Relaxed structures from a DFT study of these cases:
- C on O's site with added F near the interface of amorphous Al2O3 on amorphous InGaZnO4
- C on O's site near the interface of amorphous Al2O3 on amorphous InGaZnO4

They can include metastable forms and reference structures, such as a clean host or a free molecule. Learned potentials proposed many of the starting structures, and made any amorphous part.

A periodic cell (Al52CFGa20In20O157Zn20, charge -1), relaxed in r2SCAN:
271
Lattice="11 0 0 0 11 0 0 0 25.6374" pbc="T T T"
O 7.582 9.474 0.214
O 0.293 9.91 0.224
Ga 8.304 3.751 0.307
In 2.569 3.94 0.478
Zn 6.961 0.249 0.68
Zn 3.575 0.529 0.69
O 5.717 7.175 0.657
In 9.421 9.085 1.044
Ga 5.692 5.286 1.073
O 8.963 5.323 1.103
In 3.583 7.501 1.072
O 1.393 7.71 1.131
O 5.839 3.219 1.162
In 10.946 6.138 1.183
O 3.837 5.377 1.295
O 3.086 2.2 1.626
O 9.094 2.65 1.584
Zn 10.994 2.881 1.634
O 3.352 9.79 1.577
O 0.411 0.959 1.731
Zn 1.475 9.638 1.83
O 0.932 4.459 2.162
O 5.804 0.271 2.322
O 8.789 10.601 2.433
O 9.637 7.541 2.53
Ga 5.789 2.102 2.558
O 6.383 5.529 2.857
Zn 8.439 5.809 2.971
Ga 10.362 0.294 3.074
O 4.296 7.671 3.075
Ga 2.831 2.017 3.42
Zn 8.848 2.862 3.485
O 0.386 9.713 3.468
In 4.271 9.853 3.478
O 1.035 6.694 3.684
O 7.166 2.062 3.779
O 4.585 2.663 3.872
Zn 4.972 4.679 3.971
Ga 1.317 4.844 3.959
Ga 10.732 7.969 3.966
O 2.898 0.341 4.109
In 7.38 10.912 4.114
O 9.357 4.526 4.241
O 1.59 2.97 4.327
Zn 2.868 7.081 4.252
In 6.037 7.302 4.277
O 6.037 9.367 4.422
O 10.079 1.451 4.468
O 3.178 5.149 4.544
O 7.931 6.85 4.97
Zn 1.597 10.187 4.997
O 2.931 8.812 5.077
Ga 5.668 2.405 5.502
O 6.161 4.199 5.504
O 8.753 10.049 5.47
Zn 0.081 2.937 5.641
O 10.645 8.107 5.767
O 6.57 0.887 5.908
O 0.821 4.881 5.863
In 8.273 4.929 5.957
O 5.001 6.785 6.058
In 2.749 4.035 6.389
In 9.741 0.545 6.488
O 4.089 2.317 6.552
In 8.657 8.205 6.587
Zn 0.261 6.49 6.728
O 0.781 10.733 6.658
In 3.837 8.258 6.897
Zn 2.668 0.914 7.047
O 9.642 2.643 6.985
O 1.425 2.517 7.149
O 4.125 10.379 7.193
Zn 5.621 5.386 7.335
O 9.387 6.241 7.352
O 1.714 7.622 7.544
In 6.352 10.767 7.605
O 6.98 8.734 7.703
O 7.377 4.409 7.776
Ga 0.735 9.229 7.786
O 3.977 4.486 8.013
O 8.396 0.395 8.127
In 8.004 2.526 8.506
Ga 4.364 2.669 8.54
O 10.037 8.998 8.539
O 6.018 1.831 8.645
In 0.179 3.048 8.789
O 3.257 1.137 9.012
Zn 8.482 5.496 9.004
O 4.148 8.327 8.989
Ga 3.868 10.222 9.089
O 5.864 6.113 9.194
O 1.855 9.738 9.188
O 10.876 1.087 9.437
Zn 2.218 7.628 9.543
O 9.355 3.779 9.622
In 6.287 8.135 9.624
O 5.753 10.333 9.67
O 1.639 3.917 9.946
Zn 1.582 0.5 10.021
In 9.3 10.926 9.993
Ga 9.943 7.9 10.094
Ga 4.598 5.248 10.226
O 8.295 7.055 10.156
O 4.449 3.367 10.339
O 0.452 6.95 10.349
Zn 6.051 1.112 10.58
O 8.001 1.486 10.592
O 3.123 6.368 10.688
F 3.376 10.377 10.978
Ga 2.798 3.02 11.164
O 9.751 9.367 11.283
O 2.006 1.448 11.635
In 1.227 5.381 11.556
In 9.092 2.889 11.699
O 5.348 5.796 11.879
Zn 7.378 6.331 11.901
Ga 4.28 7.49 11.916
O 6.201 8.171 11.926
O 10.89 3.737 12.141
C 3.578 9.35 12.061
O 5.27 1.231 12.323
O 8.096 4.614 12.393
O 2.777 4.216 12.525
O 10.067 1.163 12.775
Zn 4.948 10.412 12.92
Ga 0.89 1.348 13.068
Ga 9.791 8.926 13.097
O 8.422 7.686 13.323
Ga 2.155 9.236 13.324
Zn 4.241 5.059 13.419
O 3.482 7.129 13.529
O 0.532 8.276 13.464
O 0.596 5.623 13.646
Ga 5.917 2.187 13.709
O 7.775 2.289 13.816
Ga 6.773 8.373 13.768
Al 10.986 4.024 13.881
O 1.404 10.841 13.993
O 5.838 3.983 14.068
Al 7.772 4.151 14.062
O 6.421 10.158 14.144
O 0.983 2.653 14.341
O 9.498 9.963 14.576
Al 0.65 6.972 14.684
In 9.297 1.089 14.788
O 9.487 3.914 14.848
O 7.496 5.609 15.084
O 2.991 9.178 15.083
O 5.761 7.604 15.231
Al 3.662 7.483 15.306
O 5.348 1.459 15.375
O 4.136 5.685 15.495
O 10.233 7.252 15.673
Al 1.903 10.446 15.695
Al 6.25 10.955 15.713
Al 5.844 5.634 15.827
O 1.986 6.751 15.755
O 3.069 3.393 15.873
Al 9.814 8.997 16.038
Al 1.387 2.54 16.106
Al 8.67 6.507 16.089
Al 2.506 5.055 16.16
O 7.881 0.317 16.267
O 2.235 1.013 16.326
O 10.531 1.896 16.419
Al 4.599 2.749 16.436
O 0.712 4.276 16.421
O 8.189 8.26 16.387
O 0.424 9.697 16.428
Al 9.857 3.598 16.684
O 5.77 4.061 16.813
O 5.53 9.776 16.795
Al 6.49 8.204 16.922
O 8.102 2.814 17.241
O 8.94 5.153 17.233
O 3.979 7.704 17.305
O 6.651 6.377 17.389
Al 7.301 4.319 17.643
O 2.715 10.17 17.702
Al 7.936 1.173 17.809
O 4.298 1.905 17.941
O 2.603 5.234 17.924
Al 4.195 9.343 17.857
O 1.536 2.543 18.134
Al 0.967 9.583 18.127
Al 2.627 1.053 18.169
Al 2.767 6.908 18.35
O 10.292 3.492 18.549
Al 1.125 4.333 18.505
O 1.384 7.95 18.585
O 10.197 9.092 18.636
O 6.508 0.545 18.659
Al 10.905 1.807 18.749
O 6.736 8.506 18.713
O 9.344 0.828 18.805
O 0.867 0.198 18.893
O 0.101 5.759 18.876
Al 7.203 6.796 19.149
Al 9.46 5.044 19.233
Al 10.693 7.434 19.296
O 7.473 4.725 19.357
O 8.934 6.834 19.373
Al 5.123 1.507 19.484
O 4.56 9.362 19.644
Al 9.492 10.31 19.696
Al 6.393 9.973 19.792
O 3.345 0.881 19.914
O 3.473 6.779 19.971
O 1.847 4.274 20.318
O 5.958 6.392 20.359
O 0.439 1.904 20.529
O 5.99 2.799 20.461
O 7.996 10.177 20.529
Al 0.977 0.19 20.772
Al 6.162 4.624 20.78
Al 4.858 7.77 20.754
O 5.583 0.35 20.892
O 2.067 9.749 20.872
O 9.783 4.703 20.963
Al 2.948 5.473 21.027
O 0.118 7.461 21.023
Al 3.76 10.461 20.968
O 10.438 10.378 21.137
Al 1.321 3.037 21.463
O 6.213 8.775 21.477
O 4.378 4.572 21.616
Al 6.603 1.657 21.82
Al 0.082 5.768 21.823
Al 1.676 8.16 21.783
O 3.634 8.273 22.022
O 1.858 6.283 22.165
Al 7.599 9.613 22.151
O 8.269 2.335 22.252
O 7.191 4.851 22.304
Al 8.871 4.19 22.393
O 2.701 2.455 22.489
O 1.019 0.431 22.588
O 0.477 3.996 22.65
O 3.882 10.939 22.774
Al 4.149 3.375 22.903
Al 10.615 10.226 22.911
O 7 0.101 23.025
O 9.062 9.069 23.017
O 5.619 2.405 23.125
O 9.805 5.928 23.108
Al 2.489 0.866 23.325
O 0.765 8.827 23.288
O 5.03 6.43 23.606
Al 4.155 7.902 23.64
Al 6.585 5.752 23.709
Al 9.289 7.45 23.771
Al 5.361 10.82 23.752
Al 8.705 1.715 23.872
O 9.998 0.528 24.207
O 9.32 3.536 24.2
O 7.588 7.153 24.197
Al 0.102 3.951 24.332
O 5.368 9.115 24.261
O 4.06 3.478 24.672
O 2.837 8.035 24.768
O 2.171 0.55 24.987
Al 5.715 2.644 25.014
Al 1.053 8.375 25.018
O 6.7 4.599 25.093
O 5.207 0.811 25.227
O 7.505 1.952 25.179
O 0.992 5.164 25.219
O 10.267 7.656 25.243
Al 6.569 8.211 25.205
O 0.597 2.585 25.335
Al 0.457 0.747 25.499

A periodic cell (Al52CFGa20In20O157Zn20, charge -1), relaxed in r2SCAN:
271
Lattice="11 0 0 0 11 0 0 0 25.6374" pbc="T T T"
O 7.575 9.465 0.214
O 0.292 9.909 0.226
Ga 8.297 3.77 0.312
In 2.564 3.941 0.477
Zn 6.98 0.254 0.667
Zn 3.567 0.529 0.686
O 5.693 7.179 0.665
Ga 5.684 5.29 1.082
O 8.941 5.348 1.11
In 3.555 7.484 1.097
O 1.374 7.705 1.146
In 9.417 9.067 1.051
O 5.838 3.227 1.159
In 10.936 6.13 1.207
O 3.829 5.369 1.301
O 3.361 9.764 1.535
O 3.1 2.213 1.619
O 9.103 2.673 1.574
Zn 0.004 2.891 1.644
O 0.417 0.968 1.719
Zn 1.482 9.64 1.834
O 0.932 4.468 2.212
O 5.815 0.273 2.311
O 8.787 10.615 2.39
Ga 5.792 2.108 2.552
O 9.665 7.537 2.557
O 6.371 5.538 2.866
Ga 10.366 0.28 3.049
Zn 8.433 5.823 2.99
O 4.25 7.658 3.117
Ga 2.855 2.03 3.414
In 4.264 9.837 3.442
Zn 8.862 2.875 3.482
O 0.4 9.716 3.47
O 7.173 2.068 3.764
O 1.082 6.704 3.773
O 4.605 2.654 3.89
O 2.887 0.32 3.981
Zn 4.984 4.667 3.994
Ga 1.349 4.849 4.015
Ga 10.765 7.982 3.996
In 7.355 10.896 4.065
O 9.359 4.542 4.242
In 6.011 7.299 4.298
O 10.083 1.464 4.415
O 1.639 2.964 4.371
Zn 2.891 7.108 4.415
O 6.005 9.369 4.426
O 3.211 5.152 4.611
O 7.908 6.837 4.978
Zn 1.634 10.293 5.008
O 2.965 8.889 5.165
O 8.736 9.948 5.343
Ga 5.733 2.385 5.516
O 6.191 4.204 5.518
Zn 0.167 2.856 5.704
O 10.651 8.057 5.803
O 6.7 0.89 5.918
O 0.868 4.818 5.935
In 8.287 4.924 5.963
O 5.026 6.866 6.132
In 9.65 0.496 6.344
In 2.811 3.943 6.422
O 0.599 10.677 6.542
O 4.182 2.28 6.595
In 8.654 8.176 6.566
Zn 0.277 6.443 6.749
O 9.722 2.552 6.989
In 3.952 8.442 6.959
O 1.506 2.4 7.219
Zn 5.661 5.42 7.348
O 9.391 6.238 7.368
O 4.273 10.489 7.426
Zn 2.618 0.797 7.51
O 1.752 7.604 7.568
Ga 0.783 9.232 7.722
In 6.383 10.8 7.662
O 7.427 4.383 7.797
O 7.038 8.757 7.756
O 4.062 4.487 8.018
O 8.484 0.332 8.093
In 8.144 2.498 8.48
Ga 4.545 2.693 8.499
O 6.178 1.814 8.593
O 10.16 8.952 8.612
O 2.009 10.185 8.739
In 0.31 2.845 8.903
Zn 8.551 5.458 9.023
O 4.174 8.329 9.045
O 3.481 1.346 9.344
O 6.031 6.119 9.255
Zn 2.389 7.205 9.366
Ga 3.879 10.266 9.43
O 9.484 3.715 9.618
In 6.286 8.161 9.646
O 0.014 1.002 9.826
O 5.828 10.333 9.816
O 1.817 3.794 9.919
In 9.373 10.799 9.905
Ga 10.101 7.789 10.11
O 8.414 6.992 10.245
Ga 4.912 5.16 10.335
O 0.577 6.748 10.274
O 4.803 3.347 10.353
Zn 1.545 0.068 10.54
Zn 6.151 1.237 10.54
O 8.108 1.399 10.56
O 3.346 6.144 10.673
Ga 3.063 2.807 10.99
F 2.763 8.428 11.104
O 9.843 9.287 11.258
In 1.351 5.171 11.508
C 2.929 9.933 11.499
In 9.195 2.754 11.691
O 2.182 1.448 11.8
Zn 7.639 6.234 11.972
Ga 4.248 7.195 12
O 5.67 8.46 11.955
O 5.552 5.81 12.058
O 5.268 1.206 12.229
O 10.945 3.686 12.15
Zn 4.789 10.336 12.302
O 2.962 4.075 12.395
O 8.158 4.464 12.398
O 10.154 1.148 12.854
Ga 0.976 1.414 13.129
O 8.217 7.791 13.146
Ga 9.775 8.921 13.058
Ga 2.219 9.367 13.313
O 0.548 8.338 13.399
Zn 4.347 4.677 13.459
O 3.269 7.56 13.453
O 0.719 5.592 13.59
Ga 5.976 1.962 13.699
Ga 6.588 8.466 13.696
O 7.824 2.17 13.84
Al 10.98 4.047 13.879
O 5.901 3.767 14.042
O 6.198 10.218 14.036
Al 7.755 4.041 14.066
O 1.376 10.885 14.085
O 1.001 2.725 14.389
Al 0.7 7.002 14.553
O 9.438 9.902 14.551
In 9.338 1.022 14.817
O 9.481 3.955 14.847
O 7.436 5.59 15.014
O 3.056 9.309 15.117
O 5.729 7.649 15.216
O 4.124 5.738 15.259
Al 3.634 7.582 15.278
O 5.315 1.444 15.401
O 10.214 7.212 15.483
O 1.983 6.808 15.704
Al 6.182 10.921 15.658
Al 5.808 5.737 15.821
Al 1.903 10.485 15.751
O 3.077 3.449 15.86
Al 8.675 6.459 15.983
Al 9.831 8.94 15.981
Al 1.388 2.585 16.136
Al 2.486 5.107 16.107
O 7.828 0.275 16.234
O 2.234 1.062 16.362
O 10.521 1.911 16.431
Al 4.595 2.77 16.422
O 0.699 4.314 16.439
O 8.228 8.198 16.38
O 0.403 9.679 16.433
Al 9.829 3.607 16.679
O 5.721 4.136 16.767
O 5.534 9.762 16.802
Al 6.537 8.235 16.931
O 8.046 2.812 17.199
O 8.897 5.164 17.191
O 3.94 7.706 17.272
O 6.597 6.417 17.376
Al 7.263 4.329 17.609
O 2.691 10.185 17.706
Al 7.896 1.159 17.767
Al 4.174 9.345 17.837
O 2.598 5.272 17.876
O 4.287 1.963 17.952
O 1.515 2.581 18.143
Al 0.937 9.593 18.145
Al 2.617 1.089 18.186
Al 2.752 6.928 18.354
O 10.244 3.505 18.532
Al 1.115 4.369 18.475
O 1.365 7.957 18.587
O 6.481 0.551 18.651
Al 10.873 1.826 18.739
O 6.764 8.529 18.715
O 10.186 9.101 18.671
O 9.312 0.835 18.774
O 0.845 0.222 18.887
O 0.072 5.773 18.857
Al 7.19 6.804 19.14
Al 9.436 5.048 19.235
O 7.446 4.737 19.324
Al 10.669 7.443 19.309
O 8.916 6.831 19.384
Al 5.115 1.523 19.482
O 4.548 9.362 19.627
Al 9.467 10.334 19.699
Al 6.379 9.987 19.79
O 3.333 0.895 19.909
O 3.462 6.788 19.967
O 1.83 4.303 20.302
O 5.945 6.402 20.35
O 0.417 1.925 20.522
O 5.989 2.806 20.463
O 7.975 10.212 20.538
Al 0.957 0.209 20.77
Al 6.147 4.632 20.773
Al 4.846 7.78 20.756
O 5.562 0.358 20.887
O 2.049 9.763 20.863
O 9.774 4.704 20.961
Al 2.936 5.488 21.028
O 0.108 7.463 21.029
Al 3.748 10.47 20.961
O 10.417 10.402 21.139
Al 1.309 3.059 21.448
O 6.201 8.784 21.467
O 4.365 4.579 21.605
Al 6.594 1.658 21.824
Al 0.072 5.776 21.831
Al 1.663 8.174 21.788
O 3.621 8.286 22.022
O 1.851 6.296 22.17
Al 7.584 9.622 22.153
O 8.26 2.342 22.257
O 7.179 4.861 22.294
Al 8.858 4.2 22.394
O 2.69 2.469 22.474
O 1.007 0.447 22.583
O 0.478 4.015 22.651
O 3.867 10.949 22.769
Al 4.14 3.384 22.897
Al 10.603 10.237 22.912
O 6.975 0.103 23.023
O 9.048 9.076 23.014
O 5.61 2.417 23.121
O 9.786 5.937 23.105
Al 2.478 0.882 23.318
O 0.754 8.84 23.29
O 5.016 6.432 23.592
Al 4.133 7.9 23.645
Al 6.571 5.758 23.705
Al 9.271 7.458 23.774
Al 5.341 10.82 23.755
Al 8.708 1.732 23.878
O 9.992 0.536 24.208
O 9.317 3.548 24.199
O 7.569 7.159 24.196
Al 0.098 3.955 24.334
O 5.347 9.115 24.263
O 4.051 3.485 24.665
O 2.815 8.011 24.773
O 2.166 0.558 24.98
Al 5.708 2.65 25.01
Al 1.039 8.373 25.024
O 6.692 4.606 25.088
O 5.199 0.819 25.225
O 7.501 1.959 25.177
O 0.977 5.164 25.239
O 10.256 7.654 25.242
Al 6.548 8.213 25.211
O 0.597 2.59 25.334
Al 0.454 0.749 25.5

A periodic cell (Al52CFGa20In20O157Zn20, charge -1), relaxed in r2SCAN:
271
Lattice="11 0 0 0 11 0 0 0 25.6374" pbc="T T T"
O 7.588 9.493 0.242
O 0.287 9.923 0.245
Ga 8.272 3.764 0.303
In 2.564 3.957 0.479
Zn 6.883 0.261 0.586
Zn 3.619 0.529 0.675
O 5.708 7.19 0.656
Ga 5.69 5.302 1.09
O 8.951 5.348 1.061
In 3.568 7.51 1.094
O 1.383 7.714 1.129
In 9.421 9.098 1.11
O 5.897 3.24 1.175
In 10.939 6.144 1.152
O 3.834 5.39 1.31
O 3.374 9.749 1.51
O 3.101 2.221 1.579
O 9.048 2.661 1.575
O 0.418 0.97 1.733
Zn 10.954 2.881 1.651
Zn 1.509 9.649 1.834
O 5.628 0.337 2.105
O 0.896 4.47 2.176
Ga 5.821 2.087 2.558
O 9.726 7.517 2.556
O 8.871 10.501 2.625
O 6.392 5.565 2.872
Zn 8.455 5.814 2.931
Ga 10.45 0.285 3.131
O 4.335 7.725 3.109
Ga 2.899 2.006 3.37
In 4.432 9.905 3.353
Zn 8.814 2.817 3.488
O 0.509 9.718 3.525
O 1.178 6.714 3.748
O 7.138 1.934 3.852
O 4.628 2.662 3.875
O 2.991 0.304 3.981
Zn 5.011 4.685 4.012
Ga 1.355 4.839 3.954
Ga 10.854 7.964 3.978
O 9.259 4.521 4.197
O 1.685 2.941 4.318
In 6.106 7.373 4.262
O 6.217 9.453 4.303
O 10.054 1.508 4.402
Zn 2.981 7.124 4.404
In 7.662 10.934 4.46
O 3.212 5.154 4.568
O 7.988 6.926 4.979
Zn 1.768 10.235 5.015
O 3.131 8.88 5.222
Ga 5.729 2.323 5.511
O 6.179 4.145 5.523
Zn 0.081 2.699 5.605
O 0.752 4.724 5.804
O 10.756 8.051 5.788
O 9.002 10.137 5.819
In 8.238 4.988 5.91
O 6.64 0.863 6.139
O 5.118 6.798 6.054
In 2.739 3.884 6.275
O 4.128 2.196 6.551
In 8.737 8.203 6.642
Zn 0.278 6.347 6.662
O 1.016 10.611 6.749
In 4.062 8.324 6.983
O 1.457 2.381 7.094
O 9.749 2.397 7.135
In 9.993 0.278 7.246
Zn 5.632 5.341 7.326
O 9.402 6.221 7.327
Zn 2.729 0.81 7.36
O 1.826 7.371 7.489
O 6.934 8.759 7.635
Ga 0.873 8.97 7.654
O 7.449 4.383 7.752
O 4.144 10.387 7.769
O 3.946 4.493 7.883
In 6.335 10.825 7.942
Ga 4.381 2.75 8.439
O 10.14 8.871 8.39
In 8.073 2.522 8.485
O 8.364 0.315 8.596
O 6.024 1.893 8.691
In 0.283 2.945 8.756
Zn 8.56 5.502 8.984
O 4.273 8.022 9.021
O 1.85 9.467 9.2
O 10.938 0.889 9.328
O 3.132 1.577 9.251
O 6.006 5.969 9.255
Zn 2.155 7.323 9.445
In 6.423 8.014 9.526
O 9.507 3.845 9.574
Ga 3.874 9.764 9.647
O 1.61 3.952 9.935
Ga 10.009 7.973 10.049
O 5.865 10.097 9.989
Zn 1.656 0.185 10.07
O 8.338 7.089 10.172
O 4.61 3.481 10.316
Ga 4.682 5.333 10.35
O 0.413 6.875 10.389
In 9.33 0.276 10.562
O 7.958 1.895 10.67
Zn 6.004 2.078 10.656
O 3.129 6.328 10.76
Ga 2.82 2.86 10.889
O 9.72 9.367 11.3
O 1.939 1.365 11.537
In 9.181 3.219 11.64
In 1.308 5.308 11.624
C 3.296 9.416 11.552
O 5.36 5.965 12.011
Zn 7.423 6.454 11.973
Ga 4.221 7.588 11.956
Zn 5.976 10.4 12.019
O 6.068 8.392 12.12
O 5.552 1.269 12.256
O 10.931 3.822 12.331
O 2.886 4.005 12.377
O 8.029 4.71 12.44
O 10.018 1.093 12.499
F 4.035 10.324 12.527
Ga 0.847 1.267 12.949
Ga 9.78 8.875 13.099
Ga 2.154 9.103 13.171
O 8.357 7.688 13.342
Zn 4.284 4.818 13.359
O 0.486 8.194 13.406
O 3.233 7.374 13.489
Ga 6.014 2.071 13.777
O 0.903 5.56 13.758
O 1.339 10.732 13.837
O 7.865 2.297 13.915
Ga 6.741 8.421 13.906
O 5.86 3.875 14.03
Al 0.079 4.055 14.12
Al 7.741 4.159 14.093
O 6.541 10.231 14.103
O 0.803 2.438 14.33
O 9.515 9.959 14.562
Al 0.691 6.983 14.689
In 9.319 1.057 14.784
O 9.443 4.054 14.873
O 2.997 9.25 15.044
O 7.396 5.626 15.093
O 4.074 5.704 15.296
Al 3.604 7.556 15.286
O 5.689 7.626 15.27
O 5.365 1.453 15.42
Al 1.844 10.459 15.536
O 10.225 7.252 15.622
Al 6.261 10.938 15.691
O 3.038 3.381 15.787
Al 5.752 5.713 15.845
O 1.974 6.829 15.846
Al 8.667 6.49 16.007
Al 1.359 2.509 16.069
O 0.669 4.261 16.089
Al 2.447 5.057 16.051
Al 9.803 8.997 16.054
O 7.89 0.315 16.283
O 2.181 0.977 16.283
O 8.158 8.235 16.332
Al 4.569 2.766 16.405
O 0.425 9.704 16.375
O 10.462 1.917 16.456
Al 9.773 3.623 16.674
O 5.685 4.124 16.795
O 5.535 9.773 16.785
Al 6.482 8.211 16.953
O 8.035 2.874 17.242
O 8.904 5.202 17.228
O 3.964 7.706 17.28
O 6.58 6.391 17.419
Al 7.231 4.396 17.63
Al 7.896 1.215 17.797
O 2.528 5.21 17.837
Al 4.182 9.35 17.835
O 2.721 10.197 17.753
O 4.251 1.94 17.916
O 1.508 2.586 18.046
Al 2.602 1.055 18.134
Al 0.977 9.617 18.074
Al 2.707 6.902 18.274
O 10.302 3.546 18.497
O 1.352 7.977 18.548
O 6.468 0.578 18.637
Al 1.145 4.332 18.615
O 10.166 9.129 18.561
Al 10.868 1.83 18.68
O 6.744 8.531 18.718
O 0.833 0.233 18.84
O 9.304 0.878 18.801
O 0.109 5.779 18.876
Al 9.444 5.085 19.212
Al 7.193 6.818 19.168
O 7.455 4.775 19.35
Al 10.685 7.473 19.272
O 8.931 6.869 19.358
Al 5.09 1.548 19.461
O 4.549 9.381 19.626
Al 9.474 10.341 19.659
Al 6.37 10.006 19.784
O 3.302 0.931 19.897
O 3.439 6.777 19.905
O 1.869 4.264 20.322
O 5.975 2.836 20.43
O 5.934 6.425 20.364
O 0.438 1.948 20.464
O 7.982 10.204 20.503
Al 0.968 0.226 20.726
Al 4.823 7.797 20.727
Al 6.141 4.656 20.783
O 2.054 9.776 20.843
O 5.551 0.391 20.866
O 9.772 4.733 20.939
Al 3.736 10.505 20.926
Al 2.939 5.51 21.017
O 0.1 7.506 21
O 10.432 10.404 21.095
Al 1.306 3.033 21.476
O 6.183 8.815 21.458
O 4.361 4.607 21.606
Al 6.59 1.695 21.799
Al 0.049 5.811 21.811
Al 1.658 8.194 21.771
O 3.603 8.248 22.007
O 1.821 6.298 22.136
Al 7.587 9.635 22.126
O 8.265 2.36 22.229
O 7.187 4.884 22.291
Al 8.866 4.215 22.381
O 1.007 0.488 22.54
O 2.695 2.484 22.501
O 0.441 4.004 22.636
O 3.852 10.94 22.732
Al 4.138 3.419 22.904
Al 10.606 10.263 22.88
O 6.976 0.123 22.983
O 9.05 9.097 22.989
O 5.62 2.474 23.09
O 9.781 5.97 23.088
Al 2.477 0.88 23.314
O 0.759 8.873 23.278
O 5.02 6.44 23.595
Al 4.138 7.907 23.635
Al 6.578 5.778 23.705
Al 5.338 10.821 23.692
Al 9.273 7.488 23.772
Al 8.711 1.744 23.854
O 9.998 0.546 24.181
O 9.308 3.559 24.186
O 7.573 7.185 24.194
O 5.36 9.13 24.249
Al 0.092 3.944 24.328
O 4.064 3.521 24.671
O 2.818 8.029 24.757
O 2.167 0.551 24.974
Al 5.716 2.682 24.988
Al 1.042 8.403 25.018
O 5.178 0.855 25.122
O 7.493 1.963 25.142
O 6.684 4.614 25.076
O 0.99 5.161 25.205
O 10.254 7.688 25.24
Al 6.562 8.239 25.215
O 0.573 2.587 25.342
Al 0.462 0.753 25.511
